Relaxed structures from a DFT study of an adlayer of atomic Hf on Hf/N-terminated HfN(100)

They can include metastable forms and reference structures, such as a clean host or a free molecule. Learned potentials proposed many of the starting structures, and made any amorphous part.

A slab (Hf41N40, net moment 1.4 μB), relaxed in rev-vdW-DF2 with the first 40 atoms held:
81
Lattice="10.1277 0 0 0 10.1277 0 0 0 22.5" pbc="T T F"
N 0.01 0 6
Hf 5.074 0 6
N 3.048 1.013 6
Hf 8.112 1.013 6
Hf 1.023 2.026 6
N 6.087 2.026 6
Hf 4.061 3.038 6
N 9.125 3.038 6
N 2.035 4.051 6
Hf 7.099 4.051 6
Hf 0.01 5.064 6
N 5.074 5.064 6
Hf 3.048 6.077 6
N 8.112 6.077 6
N 1.023 7.089 6
Hf 6.087 7.089 6
N 4.061 8.102 6
Hf 9.125 8.102 6
Hf 2.035 9.115 6
N 7.099 9.115 6
Hf 0.01 0 8.265
N 5.074 0 8.265
Hf 3.048 1.013 8.265
N 8.112 1.013 8.265
N 1.023 2.026 8.265
Hf 6.087 2.026 8.265
N 4.061 3.038 8.265
Hf 9.125 3.038 8.265
Hf 2.035 4.051 8.265
N 7.099 4.051 8.265
N 0.01 5.064 8.265
Hf 5.074 5.064 8.265
N 3.048 6.077 8.265
Hf 8.112 6.077 8.265
Hf 1.023 7.089 8.265
N 6.087 7.089 8.265
Hf 4.061 8.102 8.265
N 9.125 8.102 8.265
N 2.035 9.115 8.265
Hf 7.099 9.115 8.265
Hf 8.094 1.009 10.52
Hf 1.035 2.021 10.523
Hf 4.065 3.02 10.52
Hf 7.095 4.039 10.523
Hf 0.01 5.064 10.527
Hf 3.052 6.089 10.523
Hf 6.083 7.107 10.52
Hf 9.113 8.106 10.523
Hf 2.053 9.119 10.52
N 0.01 0 10.562
Hf 5.074 0 10.617
N 3.048 1.01 10.571
N 6.084 2.026 10.571
N 9.127 3.034 10.555
N 2.04 4.053 10.555
N 5.074 5.064 10.562
N 8.107 6.074 10.555
N 1.02 7.094 10.555
N 4.064 8.102 10.571
N 7.099 9.117 10.571
Hf 0.01 0 12.708
Hf 9.136 3.046 12.706
Hf 2.027 4.063 12.706
Hf 5.073 5.063 12.708
Hf 8.12 6.065 12.705
Hf 1.011 7.081 12.705
N 5.074 0 12.778
Hf 3.014 1.034 12.801
N 8.154 1.027 12.791
Hf 6.108 2.06 12.801
N 4.047 3.08 12.791
N 6.1 7.048 12.791
Hf 4.04 8.068 12.801
N 1.994 9.101 12.791
Hf 7.134 9.094 12.801
N 1.017 2.028 12.854
N 7.102 4.057 12.854
N 0.01 5.064 12.852
N 3.046 6.071 12.855
N 9.131 8.1 12.855
Hf 5.075 0.001 14.847

A slab (Hf42N40), relaxed in rev-vdW-DF2 with the first 40 atoms held:
82
Lattice="10.1277 0 0 0 10.1277 0 0 0 22.5" pbc="T T F"
N 0.01 0 6
Hf 5.074 0 6
N 3.048 1.013 6
Hf 8.112 1.013 6
Hf 1.023 2.026 6
N 6.087 2.026 6
Hf 4.061 3.038 6
N 9.125 3.038 6
N 2.035 4.051 6
Hf 7.099 4.051 6
Hf 0.01 5.064 6
N 5.074 5.064 6
Hf 3.048 6.077 6
N 8.112 6.077 6
N 1.023 7.089 6
Hf 6.087 7.089 6
N 4.061 8.102 6
Hf 9.125 8.102 6
Hf 2.035 9.115 6
N 7.099 9.115 6
Hf 0.01 0 8.265
N 5.074 0 8.265
Hf 3.048 1.013 8.265
N 8.112 1.013 8.265
N 1.023 2.026 8.265
Hf 6.087 2.026 8.265
N 4.061 3.038 8.265
Hf 9.125 3.038 8.265
Hf 2.035 4.051 8.265
N 7.099 4.051 8.265
N 0.01 5.064 8.265
Hf 5.074 5.064 8.265
N 3.048 6.077 8.265
Hf 8.112 6.077 8.265
Hf 1.023 7.089 8.265
N 6.087 7.089 8.265
Hf 4.061 8.102 8.265
N 9.125 8.102 8.265
N 2.035 9.115 8.265
Hf 7.099 9.115 8.265
Hf 5.071 0.017 10.513
N 3.053 1.011 10.544
Hf 8.119 1.033 10.528
Hf 7.092 4.031 10.528
N 2.031 4.053 10.544
Hf 0.012 5.047 10.512
Hf 3.053 6.055 10.51
Hf 6.081 7.065 10.52
Hf 9.131 8.127 10.52
Hf 2.031 9.136 10.509
N 0.009 0.006 10.579
Hf 1.031 2.026 10.602
N 6.084 2.023 10.588
Hf 4.052 3.038 10.602
N 9.127 3.041 10.588
N 5.074 5.057 10.579
N 8.114 6.079 10.556
N 1.019 7.091 10.553
N 4.064 8.101 10.553
N 7.097 9.112 10.556
Hf 8.116 6.099 12.7
Hf 1.012 7.112 12.691
Hf 4.072 8.08 12.691
Hf 7.096 9.092 12.7
Hf 3.08 0.92 12.81
N 8.088 1.002 12.819
N 1.027 2.026 12.779
Hf 6.109 1.995 12.8
N 4.057 3.037 12.78
Hf 9.103 3.069 12.8
Hf 2.003 4.144 12.81
N 7.124 4.061 12.819
Hf 5.097 5.092 12.797
N 10.119 5.115 12.791
N 3.027 6.124 12.787
N 2.056 9.068 12.787
N 5.093 10.076 12.791
Hf 10.114 10.099 12.797
N 6.084 7.087 12.857
N 9.127 8.105 12.857
Hf 1.206 2.081 14.872
Hf 3.878 2.982 14.872

A slab (Hf42N40, net moment 2.4 μB), relaxed in rev-vdW-DF2 with the first 40 atoms held:
82
Lattice="10.1277 0 0 0 10.1277 0 0 0 22.5" pbc="T T F"
N 0.01 0 6
Hf 5.074 0 6
N 3.048 1.013 6
Hf 8.112 1.013 6
Hf 1.023 2.026 6
N 6.087 2.026 6
Hf 4.061 3.038 6
N 9.125 3.038 6
N 2.035 4.051 6
Hf 7.099 4.051 6
Hf 0.01 5.064 6
N 5.074 5.064 6
Hf 3.048 6.077 6
N 8.112 6.077 6
N 1.023 7.089 6
Hf 6.087 7.089 6
N 4.061 8.102 6
Hf 9.125 8.102 6
Hf 2.035 9.115 6
N 7.099 9.115 6
Hf 0.01 0 8.265
N 5.074 0 8.265
Hf 3.048 1.013 8.265
N 8.112 1.013 8.265
N 1.023 2.026 8.265
Hf 6.087 2.026 8.265
N 4.061 3.038 8.265
Hf 9.125 3.038 8.265
Hf 2.035 4.051 8.265
N 7.099 4.051 8.265
N 0.01 5.064 8.265
Hf 5.074 5.064 8.265
N 3.048 6.077 8.265
Hf 8.112 6.077 8.265
Hf 1.023 7.089 8.265
N 6.087 7.089 8.265
Hf 4.061 8.102 8.265
N 9.125 8.102 8.265
N 2.035 9.115 8.265
Hf 7.099 9.115 8.265
Hf 8.112 1.013 10.519
Hf 4.052 3.021 10.514
Hf 7.107 4.032 10.518
Hf 0.015 5.045 10.513
Hf 3.048 6.077 10.517
Hf 6.081 7.108 10.513
Hf 9.118 8.121 10.518
Hf 2.045 9.132 10.514
N 0.009 0.003 10.573
Hf 5.073 0.001 10.609
N 3.048 1.013 10.559
Hf 1.024 2.024 10.609
N 6.087 2.023 10.574
N 9.129 3.035 10.579
N 2.034 4.051 10.572
N 5.078 5.064 10.563
N 8.112 6.077 10.564
N 1.019 7.09 10.563
N 4.062 8.102 10.572
N 7.096 9.118 10.579
N 8.112 1.013 12.744
N 4.089 3.094 12.736
Hf 5.083 5.068 12.703
Hf 8.113 6.076 12.702
Hf 1.013 7.085 12.704
N 2.007 9.06 12.737
N 1.014 2.029 12.774
Hf 6.102 2.055 12.805
Hf 9.103 3.058 12.812
Hf 2.051 4.083 12.801
N 10.123 5.103 12.778
N 6.101 7.051 12.778
Hf 4.046 8.069 12.801
Hf 7.12 9.096 12.813
N 5.083 10.124 12.775
Hf 10.124 10.098 12.805
Hf 3.049 1.013 12.851
N 7.096 4.062 12.867
N 3.049 6.076 12.864
N 9.128 8.091 12.866
Hf 5.045 0.013 14.853
Hf 1.051 2.013 14.853

A slab (Hf44N40, net moment 0.4 μB), relaxed in rev-vdW-DF2 with the first 40 atoms held:
84
Lattice="10.1277 0 0 0 10.1277 0 0 0 22.5" pbc="T T F"
N 0.01 0 6
Hf 5.074 0 6
N 3.048 1.013 6
Hf 8.112 1.013 6
Hf 1.023 2.026 6
N 6.087 2.026 6
Hf 4.061 3.038 6
N 9.125 3.038 6
N 2.035 4.051 6
Hf 7.099 4.051 6
Hf 0.01 5.064 6
N 5.074 5.064 6
Hf 3.048 6.077 6
N 8.112 6.077 6
N 1.023 7.089 6
Hf 6.087 7.089 6
N 4.061 8.102 6
Hf 9.125 8.102 6
Hf 2.035 9.115 6
N 7.099 9.115 6
Hf 0.01 0 8.265
N 5.074 0 8.265
Hf 3.048 1.013 8.265
N 8.112 1.013 8.265
N 1.023 2.026 8.265
Hf 6.087 2.026 8.265
N 4.061 3.038 8.265
Hf 9.125 3.038 8.265
Hf 2.035 4.051 8.265
N 7.099 4.051 8.265
N 0.01 5.064 8.265
Hf 5.074 5.064 8.265
N 3.048 6.077 8.265
Hf 8.112 6.077 8.265
Hf 1.023 7.089 8.265
N 6.087 7.089 8.265
Hf 4.061 8.102 8.265
N 9.125 8.102 8.265
N 2.035 9.115 8.265
Hf 7.099 9.115 8.265
Hf 8.107 0.994 10.506
Hf 1.031 1.993 10.503
Hf 4.072 3.026 10.509
Hf 7.089 4.064 10.509
Hf 0.002 5.097 10.503
Hf 3.053 6.095 10.506
N 4.063 8.097 10.541
N 7.098 9.12 10.541
N 0.011 0.006 10.564
N 3.047 1.014 10.574
N 6.083 2.028 10.589
N 9.131 3.043 10.554
N 2.03 4.047 10.554
N 5.077 5.061 10.589
N 8.114 6.075 10.574
N 1.022 7.083 10.564
Hf 6.1 7.101 10.592
Hf 9.129 8.113 10.602
Hf 2.031 9.104 10.602
Hf 5.061 10.116 10.592
Hf 9.131 3.049 12.684
Hf 2.029 4.04 12.684
N 5.054 0.008 12.776
Hf 0.009 0.089 12.845
Hf 3.03 1.076 12.849
N 8.128 1.083 12.754
N 1.008 2.071 12.789
Hf 6.111 2.067 12.786
N 4.046 3.064 12.814
N 7.115 4.026 12.815
N 0.025 5.019 12.789
Hf 5.05 5.022 12.786
N 3.033 6.006 12.754
Hf 8.13 6.013 12.849
Hf 1.024 7.001 12.845
N 6.106 7.082 12.775
Hf 4.028 8.014 12.825
N 9.139 8.115 12.771
N 2.022 9.102 12.771
Hf 7.133 9.203 12.825
Hf 6.175 7.277 14.907
Hf 9.113 8.172 14.899
Hf 2.048 9.045 14.899
Hf 4.985 9.94 14.907

A slab (Hf44N40), relaxed in rev-vdW-DF2 with the first 40 atoms held:
84
Lattice="10.1277 0 0 0 10.1277 0 0 0 22.5" pbc="T T F"
N 0.01 0 6
Hf 5.074 0 6
N 3.048 1.013 6
Hf 8.112 1.013 6
Hf 1.023 2.026 6
N 6.087 2.026 6
Hf 4.061 3.038 6
N 9.125 3.038 6
N 2.035 4.051 6
Hf 7.099 4.051 6
Hf 0.01 5.064 6
N 5.074 5.064 6
Hf 3.048 6.077 6
N 8.112 6.077 6
N 1.023 7.089 6
Hf 6.087 7.089 6
N 4.061 8.102 6
Hf 9.125 8.102 6
Hf 2.035 9.115 6
N 7.099 9.115 6
Hf 0.01 0 8.265
N 5.074 0 8.265
Hf 3.048 1.013 8.265
N 8.112 1.013 8.265
N 1.023 2.026 8.265
Hf 6.087 2.026 8.265
N 4.061 3.038 8.265
Hf 9.125 3.038 8.265
Hf 2.035 4.051 8.265
N 7.099 4.051 8.265
N 0.01 5.064 8.265
Hf 5.074 5.064 8.265
N 3.048 6.077 8.265
Hf 8.112 6.077 8.265
Hf 1.023 7.089 8.265
N 6.087 7.089 8.265
Hf 4.061 8.102 8.265
N 9.125 8.102 8.265
N 2.035 9.115 8.265
Hf 7.099 9.115 8.265
Hf 5.074 0 10.512
Hf 8.089 1.019 10.515
Hf 1.023 2.046 10.509
Hf 0.01 5.064 10.527
N 5.074 5.064 10.479
Hf 9.124 8.081 10.509
Hf 2.059 9.109 10.515
N 0.01 0 10.564
N 3.039 1.013 10.577
N 6.09 2.026 10.579
Hf 4.059 3.028 10.555
N 9.12 3.037 10.596
N 2.03 4.053 10.582
Hf 7.094 4.059 10.572
Hf 3.054 6.069 10.572
N 8.118 6.075 10.582
N 1.028 7.091 10.596
Hf 6.088 7.099 10.554
N 4.057 8.102 10.579
N 7.109 9.114 10.577
Hf 0.01 0 12.695
N 5.074 0 12.744
N 4.045 3.003 12.717
Hf 5.074 5.064 12.713
N 6.102 7.125 12.717
Hf 3.002 0.98 12.775
N 8.119 1.002 12.843
N 0.981 2.023 12.793
Hf 6.097 1.989 12.839
Hf 9.127 3.012 12.764
Hf 1.993 4.036 12.841
N 7.111 4.05 12.823
N 0.01 5.064 12.815
N 3.037 6.078 12.823
Hf 8.155 6.092 12.841
Hf 1.021 7.115 12.764
Hf 4.051 8.138 12.839
N 9.166 8.105 12.793
N 2.029 9.126 12.843
Hf 7.146 9.148 12.775
Hf 4.055 3.012 14.862
Hf 6.093 7.116 14.862
Hf 6.545 4.333 15.044
Hf 3.603 5.795 15.044

A slab (Hf46N40), relaxed in rev-vdW-DF2 with the first 40 atoms held:
86
Lattice="10.1277 0 0 0 10.1277 0 0 0 22.5" pbc="T T F"
N 0.01 0 6
Hf 5.074 0 6
N 3.048 1.013 6
Hf 8.112 1.013 6
Hf 1.023 2.026 6
N 6.087 2.026 6
Hf 4.061 3.038 6
N 9.125 3.038 6
N 2.035 4.051 6
Hf 7.099 4.051 6
Hf 0.01 5.064 6
N 5.074 5.064 6
Hf 3.048 6.077 6
N 8.112 6.077 6
N 1.023 7.089 6
Hf 6.087 7.089 6
N 4.061 8.102 6
Hf 9.125 8.102 6
Hf 2.035 9.115 6
N 7.099 9.115 6
Hf 0.01 0 8.265
N 5.074 0 8.265
Hf 3.048 1.013 8.265
N 8.112 1.013 8.265
N 1.023 2.026 8.265
Hf 6.087 2.026 8.265
N 4.061 3.038 8.265
Hf 9.125 3.038 8.265
Hf 2.035 4.051 8.265
N 7.099 4.051 8.265
N 0.01 5.064 8.265
Hf 5.074 5.064 8.265
N 3.048 6.077 8.265
Hf 8.112 6.077 8.265
Hf 1.023 7.089 8.265
N 6.087 7.089 8.265
Hf 4.061 8.102 8.265
N 9.125 8.102 8.265
N 2.035 9.115 8.265
Hf 7.099 9.115 8.265
Hf 1.011 2.003 10.502
Hf 4.083 3.027 10.502
Hf 10.115 5.075 10.501
Hf 3.06 6.099 10.502
N 7.099 9.115 10.52
N 0.012 0.008 10.56
N 3.044 1.018 10.572
Hf 8.102 1.02 10.581
N 6.079 2.028 10.56
N 9.13 3.043 10.572
N 2.035 4.051 10.553
Hf 7.099 4.051 10.6
N 5.068 5.059 10.572
N 8.12 6.074 10.56
N 1.027 7.084 10.572
Hf 6.097 7.082 10.581
N 4.059 8.094 10.56
Hf 9.133 8.113 10.581
Hf 2.035 9.115 10.6
Hf 5.066 10.117 10.581
Hf 2.035 4.051 12.673
N 8.103 1.039 12.753
Hf 3.024 1.069 12.846
N 1.041 2.081 12.754
N 4.006 3.057 12.754
Hf 9.181 3.062 12.846
N 7.099 4.051 12.776
N 0.065 5.045 12.754
Hf 5.017 5.04 12.846
N 3.03 6.021 12.754
Hf 1.047 7.033 12.846
N 6.096 7.063 12.752
N 9.151 8.112 12.753
N 2.035 9.115 12.776
Hf 7.099 9.115 12.789
N 5.047 10.118 12.753
Hf 0.037 0.062 12.864
Hf 6.024 2.053 12.864
Hf 8.175 6.049 12.864
Hf 4.034 8.04 12.864
Hf 8.005 0.962 14.924
Hf 7.099 4.051 14.928
Hf 6.193 7.14 14.924
Hf 9.074 8.209 14.924
Hf 2.036 9.115 14.928
Hf 5.125 10.021 14.924

A slab (Hf46N40), relaxed in rev-vdW-DF2 with the first 40 atoms held:
86
Lattice="10.1277 0 0 0 10.1277 0 0 0 22.5" pbc="T T F"
N 0.01 0 6
Hf 5.074 0 6
N 3.048 1.013 6
Hf 8.112 1.013 6
Hf 1.023 2.026 6
N 6.087 2.026 6
Hf 4.061 3.038 6
N 9.125 3.038 6
N 2.035 4.051 6
Hf 7.099 4.051 6
Hf 0.01 5.064 6
N 5.074 5.064 6
Hf 3.048 6.077 6
N 8.112 6.077 6
N 1.023 7.089 6
Hf 6.087 7.089 6
N 4.061 8.102 6
Hf 9.125 8.102 6
Hf 2.035 9.115 6
N 7.099 9.115 6
Hf 0.01 0 8.265
N 5.074 0 8.265
Hf 3.048 1.013 8.265
N 8.112 1.013 8.265
N 1.023 2.026 8.265
Hf 6.087 2.026 8.265
N 4.061 3.038 8.265
Hf 9.125 3.038 8.265
Hf 2.035 4.051 8.265
N 7.099 4.051 8.265
N 0.01 5.064 8.265
Hf 5.074 5.064 8.265
N 3.048 6.077 8.265
Hf 8.112 6.077 8.265
Hf 1.023 7.089 8.265
N 6.087 7.089 8.265
Hf 4.061 8.102 8.265
N 9.125 8.102 8.265
N 2.035 9.115 8.265
Hf 7.099 9.115 8.265
Hf 8.101 1.015 10.509
Hf 1.016 2.036 10.505
N 5.072 5.064 10.507
N 8.114 6.076 10.507
Hf 2.042 9.105 10.505
Hf 5.085 10.125 10.51
N 0.008 -0.001 10.603
N 3.05 1.013 10.603
N 6.084 2.017 10.593
Hf 4.066 3.048 10.579
N 9.129 3.024 10.584
N 2.037 4.041 10.562
Hf 7.109 4.046 10.559
Hf 0.017 5.059 10.568
Hf 3.041 6.082 10.569
N 1.021 7.1 10.563
Hf 6.077 7.096 10.558
N 4.058 8.116 10.584
Hf 9.12 8.092 10.579
N 7.102 9.123 10.593
N 7.122 4.029 12.734
N 0.017 5.043 12.74
N 3.042 6.098 12.74
N 6.064 7.112 12.732
Hf 0.022 0.003 12.781
N 5.078 0.01 12.775
Hf 3.032 1.009 12.781
N 8.108 1.002 12.775
N 1.004 1.982 12.777
N 4.072 3.027 12.79
Hf 9.134 2.973 12.84
Hf 2.019 3.999 12.844
Hf 5.079 5.069 12.764
Hf 8.107 6.073 12.764
Hf 1.04 7.142 12.843
N 9.114 8.113 12.79
Hf 4.054 8.168 12.841
N 2.054 9.159 12.778
Hf 6.092 1.998 12.859
Hf 7.095 9.14 12.86
Hf 7.087 4.219 14.925
Hf 10.113 5.133 14.917
Hf 3.074 6.007 14.917
Hf 6.099 6.922 14.926
Hf 4.166 3.328 14.98
Hf 9.019 7.81 14.98

A slab (Hf47N40), relaxed in rev-vdW-DF2 with the first 40 atoms held:
87
Lattice="10.1277 0 0 0 10.1277 0 0 0 22.5" pbc="T T F"
N 0.01 0 6
Hf 5.074 0 6
N 3.048 1.013 6
Hf 8.112 1.013 6
Hf 1.023 2.026 6
N 6.087 2.026 6
Hf 4.061 3.038 6
N 9.125 3.038 6
N 2.035 4.051 6
Hf 7.099 4.051 6
Hf 0.01 5.064 6
N 5.074 5.064 6
Hf 3.048 6.077 6
N 8.112 6.077 6
N 1.023 7.089 6
Hf 6.087 7.089 6
N 4.061 8.102 6
Hf 9.125 8.102 6
Hf 2.035 9.115 6
N 7.099 9.115 6
Hf 0.01 0 8.265
N 5.074 0 8.265
Hf 3.048 1.013 8.265
N 8.112 1.013 8.265
N 1.023 2.026 8.265
Hf 6.087 2.026 8.265
N 4.061 3.038 8.265
Hf 9.125 3.038 8.265
Hf 2.035 4.051 8.265
N 7.099 4.051 8.265
N 0.01 5.064 8.265
Hf 5.074 5.064 8.265
N 3.048 6.077 8.265
Hf 8.112 6.077 8.265
Hf 1.023 7.089 8.265
N 6.087 7.089 8.265
Hf 4.061 8.102 8.265
N 9.125 8.102 8.265
N 2.035 9.115 8.265
Hf 7.099 9.115 8.265
Hf 1.016 2.013 10.506
Hf 4.069 3.033 10.507
Hf 3.057 6.085 10.502
N 8.113 6.073 10.518
N 7.096 9.119 10.526
N 0.02 0.009 10.566
N 3.049 1.015 10.583
Hf 8.112 1.018 10.582
N 6.075 2.025 10.571
N 9.133 3.042 10.567
Hf 7.092 4.041 10.567
N 2.032 4.05 10.591
Hf 0 5.069 10.57
N 5.068 5.057 10.581
N 1.032 7.083 10.561
Hf 6.087 7.085 10.568
N 4.06 8.098 10.561
Hf 9.133 8.12 10.556
Hf 2.038 9.111 10.598
Hf 5.075 10.125 10.577
N 1.049 2.053 12.728
N 7.083 4.046 12.744
N 3.058 6.029 12.722
N 6.084 7.068 12.746
N 9.147 8.125 12.709
N 8.122 1.022 12.759
N 4.013 3.059 12.78
Hf 2.045 4.04 12.761
N 0.027 5.063 12.793
Hf 5.031 5.051 12.84
Hf 8.115 6.086 12.783
N 2.047 9.106 12.778
Hf 7.106 9.111 12.798
N 5.062 10.12 12.755
Hf 0.059 0.044 12.867
Hf 3.03 1.044 12.864
Hf 6.04 2.04 12.876
Hf 9.166 3.035 12.854
Hf 1.056 7.057 12.854
Hf 4.05 8.044 12.866
Hf 8.044 0.969 14.948
Hf 7.164 4.082 14.93
Hf 9.105 8.119 14.906
Hf 5.147 10.024 14.939
Hf 9.856 5.198 15.008
Hf 6.235 7.137 14.955
Hf 2.063 9.052 14.952

A slab (Hf47N40), relaxed in rev-vdW-DF2 with the first 40 atoms held:
87
Lattice="10.1277 0 0 0 10.1277 0 0 0 22.5" pbc="T T F"
N 0.01 0 6
Hf 5.074 0 6
N 3.048 1.013 6
Hf 8.112 1.013 6
Hf 1.023 2.026 6
N 6.087 2.026 6
Hf 4.061 3.038 6
N 9.125 3.038 6
N 2.035 4.051 6
Hf 7.099 4.051 6
Hf 0.01 5.064 6
N 5.074 5.064 6
Hf 3.048 6.077 6
N 8.112 6.077 6
N 1.023 7.089 6
Hf 6.087 7.089 6
N 4.061 8.102 6
Hf 9.125 8.102 6
Hf 2.035 9.115 6
N 7.099 9.115 6
Hf 0.01 0 8.265
N 5.074 0 8.265
Hf 3.048 1.013 8.265
N 8.112 1.013 8.265
N 1.023 2.026 8.265
Hf 6.087 2.026 8.265
N 4.061 3.038 8.265
Hf 9.125 3.038 8.265
Hf 2.035 4.051 8.265
N 7.099 4.051 8.265
N 0.01 5.064 8.265
Hf 5.074 5.064 8.265
N 3.048 6.077 8.265
Hf 8.112 6.077 8.265
Hf 1.023 7.089 8.265
N 6.087 7.089 8.265
Hf 4.061 8.102 8.265
N 9.125 8.102 8.265
N 2.035 9.115 8.265
Hf 7.099 9.115 8.265
Hf 1.02 2.031 10.507
N 6.084 2.025 10.521
Hf 3.057 6.076 10.509
Hf 6.082 7.09 10.512
N 3.049 1.012 10.558
Hf 8.12 1.01 10.567
Hf 4.054 3.038 10.576
N 9.128 3.046 10.559
N 2.041 4.059 10.597
Hf 7.103 4.058 10.557
Hf 0.016 5.062 10.581
N 5.07 5.059 10.586
N 8.116 6.076 10.562
N 1.025 7.089 10.562
N 4.053 8.102 10.58
Hf 9.112 8.105 10.573
Hf 2.032 9.121 10.587
N 7.098 9.11 10.572
N 0.013 10.125 10.559
Hf 5.078 10.113 10.56
N 1.024 2.043 12.684
N 7.1 4.06 12.733
N 3.091 6.069 12.733
N 6.048 7.076 12.728
N 9.115 8.114 12.749
N 5.059 10.102 12.734
Hf 3.009 1.034 12.843
N 8.125 1.012 12.751
Hf 6.097 2.018 12.789
N 4.053 3.046 12.791
Hf 9.166 3.036 12.841
N 0.024 5.065 12.775
Hf 5.062 5.077 12.84
Hf 4.052 8.062 12.846
N 2.038 9.121 12.774
Hf 0.022 0.041 12.85
Hf 2.044 4.056 12.868
Hf 8.081 6.092 12.852
Hf 1.065 7.075 12.855
Hf 7.071 9.09 12.865
Hf 5.061 0.077 14.927
Hf 7.154 3.983 14.928
Hf 9.196 8.102 14.931
Hf 7.992 1.051 14.961
Hf 4.273 2.862 14.991
Hf 10.036 5.142 14.958
Hf 1.962 9.154 14.959

A slab (Hf48N40, net moment 0.2 μB), relaxed in rev-vdW-DF2 with the first 40 atoms held:
88
Lattice="10.1277 0 0 0 10.1277 0 0 0 22.5" pbc="T T F"
N 0.01 0 6
Hf 5.074 0 6
N 3.048 1.013 6
Hf 8.112 1.013 6
Hf 1.023 2.026 6
N 6.087 2.026 6
Hf 4.061 3.038 6
N 9.125 3.038 6
N 2.035 4.051 6
Hf 7.099 4.051 6
Hf 0.01 5.064 6
N 5.074 5.064 6
Hf 3.048 6.077 6
N 8.112 6.077 6
N 1.023 7.089 6
Hf 6.087 7.089 6
N 4.061 8.102 6
Hf 9.125 8.102 6
Hf 2.035 9.115 6
N 7.099 9.115 6
Hf 0.01 0 8.265
N 5.074 0 8.265
Hf 3.048 1.013 8.265
N 8.112 1.013 8.265
N 1.023 2.026 8.265
Hf 6.087 2.026 8.265
N 4.061 3.038 8.265
Hf 9.125 3.038 8.265
Hf 2.035 4.051 8.265
N 7.099 4.051 8.265
N 0.01 5.064 8.265
Hf 5.074 5.064 8.265
N 3.048 6.077 8.265
Hf 8.112 6.077 8.265
Hf 1.023 7.089 8.265
N 6.087 7.089 8.265
Hf 4.061 8.102 8.265
N 9.125 8.102 8.265
N 2.035 9.115 8.265
Hf 7.099 9.115 8.265
N 9.116 3.036 10.536
N 2.045 4.053 10.536
N 1.025 7.093 10.535
Hf 6.087 7.092 10.513
N 0.007 10.124 10.535
Hf 5.074 10.125 10.513
N 3.061 1.008 10.575
Hf 8.109 1.014 10.566
Hf 1.032 2.027 10.553
N 6.085 2.02 10.576
Hf 4.065 3.032 10.577
Hf 7.095 4.058 10.577
Hf 0.001 5.063 10.553
N 5.075 5.069 10.576
Hf 3.052 6.076 10.566
N 8.099 6.082 10.575
N 4.064 8.102 10.592
Hf 9.118 8.096 10.563
Hf 2.042 9.121 10.563
N 7.097 9.115 10.592
N 1.04 2.026 12.716
N 10.12 5.063 12.715
N 6.075 7.127 12.74
N 9.106 8.098 12.749
N 2.055 9.119 12.749
N 5.086 10.09 12.74
Hf 0.014 0.004 12.809
N 8.109 1.001 12.752
N 4.067 3.031 12.757
Hf 9.126 3.039 12.811
Hf 2.035 4.05 12.811
N 7.093 4.059 12.757
N 3.051 6.088 12.752
Hf 1.019 7.085 12.809
Hf 3.08 0.989 12.879
Hf 6.079 1.99 12.884
Hf 5.082 5.099 12.885
Hf 8.08 6.1 12.879
Hf 4.082 8.107 12.857
Hf 7.078 9.111 12.857
Hf 1 2.047 14.94
Hf 0.034 5.043 14.94
Hf 8.237 1.092 14.967
Hf 4.024 3.099 14.96
Hf 7.137 3.99 14.96
Hf 2.924 5.998 14.967
Hf 9.262 8.132 14.963
Hf 1.899 9.085 14.963

A slab (Hf48N40), relaxed in rev-vdW-DF2 with the first 40 atoms held:
88
Lattice="10.1277 0 0 0 10.1277 0 0 0 22.5" pbc="T T F"
N 0.01 0 6
Hf 5.074 0 6
N 3.048 1.013 6
Hf 8.112 1.013 6
Hf 1.023 2.026 6
N 6.087 2.026 6
Hf 4.061 3.038 6
N 9.125 3.038 6
N 2.035 4.051 6
Hf 7.099 4.051 6
Hf 0.01 5.064 6
N 5.074 5.064 6
Hf 3.048 6.077 6
N 8.112 6.077 6
N 1.023 7.089 6
Hf 6.087 7.089 6
N 4.061 8.102 6
Hf 9.125 8.102 6
Hf 2.035 9.115 6
N 7.099 9.115 6
Hf 0.01 0 8.265
N 5.074 0 8.265
Hf 3.048 1.013 8.265
N 8.112 1.013 8.265
N 1.023 2.026 8.265
Hf 6.087 2.026 8.265
N 4.061 3.038 8.265
Hf 9.125 3.038 8.265
Hf 2.035 4.051 8.265
N 7.099 4.051 8.265
N 0.01 5.064 8.265
Hf 5.074 5.064 8.265
N 3.048 6.077 8.265
Hf 8.112 6.077 8.265
Hf 1.023 7.089 8.265
N 6.087 7.089 8.265
Hf 4.061 8.102 8.265
N 9.125 8.102 8.265
N 2.035 9.115 8.265
Hf 7.099 9.115 8.265
Hf 1.024 2.026 10.514
N 6.087 2.026 10.532
N 1.023 7.089 10.532
Hf 6.087 7.09 10.512
N 3.051 1.01 10.571
Hf 8.127 1.014 10.565
Hf 4.046 3.037 10.565
N 9.122 3.041 10.572
N 2.038 4.054 10.572
Hf 7.098 4.066 10.566
Hf 0.011 5.049 10.566
N 5.071 5.061 10.57
Hf 3.063 6.077 10.566
N 8.115 6.074 10.572
N 4.058 8.105 10.571
Hf 9.111 8.101 10.564
Hf 2.034 9.128 10.566
N 7.102 9.118 10.571
N 0.007 10.125 10.571
Hf 5.074 10.114 10.566
N 8.126 1.007 12.75
N 1.023 2.025 12.691
N 4.048 3.044 12.75
N 6.086 7.09 12.69
N 9.112 8.107 12.749
N 2.041 9.128 12.75
Hf 6.087 2.025 12.808
N 7.105 4.064 12.75
N 0.005 5.051 12.75
N 3.062 6.072 12.75
Hf 1.022 7.089 12.807
N 5.069 10.115 12.75
Hf 0.024 0.021 12.868
Hf 3.026 1.027 12.868
Hf 9.149 3.024 12.867
Hf 2.023 4.029 12.869
Hf 5.088 5.087 12.868
Hf 8.088 6.092 12.867
Hf 4.084 8.088 12.867
Hf 7.086 9.093 12.868
Hf 5.094 0.1 14.961
Hf 8.012 1.033 14.96
Hf 4.162 3.019 14.96
Hf 7.079 3.952 14.959
Hf 0.03 5.165 14.961
Hf 2.949 6.098 14.96
Hf 9.224 8.082 14.96
Hf 2.016 9.016 14.96
